Relaxed structures from a DFT study of gaseous GaH2(NHtBu); name: (tert-butylamido)dihydridogallium

They can include metastable forms and fragments. An ion may have rearranged or come apart. Learned potentials proposed many of the starting structures.

The neutral form of GaH2(NHtBu) (4 C, 1 Ga, 12 H and 1 N atoms, singlet), relaxed in ωB97X-D3(BJ):
18
pbc="F F F"
Ga -0.006 -1.683 2.055
H 0.918 -1.972 3.284
H -1.324 -2.452 1.736
C -1.238 -0.433 -0.64
C 0.069 0.257 -0.248
C 1.101 0.082 -1.374
C -0.19 1.754 -0.015
N 0.589 -0.342 0.984
H -1.641 0.008 -1.565
H -1.081 -1.509 -0.815
H -1.997 -0.323 0.15
H 2.058 0.554 -1.098
H 1.29 -0.987 -1.558
H 0.753 0.544 -2.312
H 0.739 2.264 0.291
H -0.934 1.894 0.784
H -0.56 2.245 -0.93
H 1.454 0.097 1.269

The cation of GaH2(NHtBu) (4 C, 1 Ga, 12 H and 1 N atoms, charge +1, doublet), relaxed in ωB97X-D3(BJ):
18
pbc="F F F"
Ga 0.792 0.552 -2.416
H 2.31 0.287 -2.424
H -0.278 1.397 -3.128
C 0.829 -1.017 1.117
C -0.165 -0.16 0.292
C 0.24 1.317 0.291
C -1.603 -0.366 0.801
N -0.072 -0.636 -1.073
H 0.557 -2.083 1.088
H 0.783 -0.677 2.163
H 1.86 -0.897 0.754
H -0.472 1.928 -0.288
H 1.269 1.45 -0.101
H 0.261 1.726 1.311
H -2.324 0.204 0.196
H -1.883 -1.431 0.785
H -1.666 -0.013 1.84
H -0.44 -1.579 -1.209

The anion of GaH2(NHtBu) (4 C, 1 Ga, 12 H and 1 N atoms, charge -1, doublet), relaxed in ωB97X-D3(BJ):
18
pbc="F F F"
Ga 0.618 2.542 -0.549
H 0.215 3.88 0.274
H 0.202 2.588 -2.114
C 1.243 -0.803 0.734
C -0.099 -0.317 0.145
C -0.108 -0.584 -1.365
C -1.243 -1.115 0.801
N -0.316 1.106 0.366
H 1.415 -1.88 0.551
H 1.265 -0.632 1.825
H 2.07 -0.225 0.291
H 0.719 -0.048 -1.856
H -0.007 -1.663 -1.579
H -1.048 -0.215 -1.806
H -1.124 -2.205 0.655
H -1.273 -0.919 1.887
H -2.21 -0.801 0.375
H -0.321 1.29 1.364
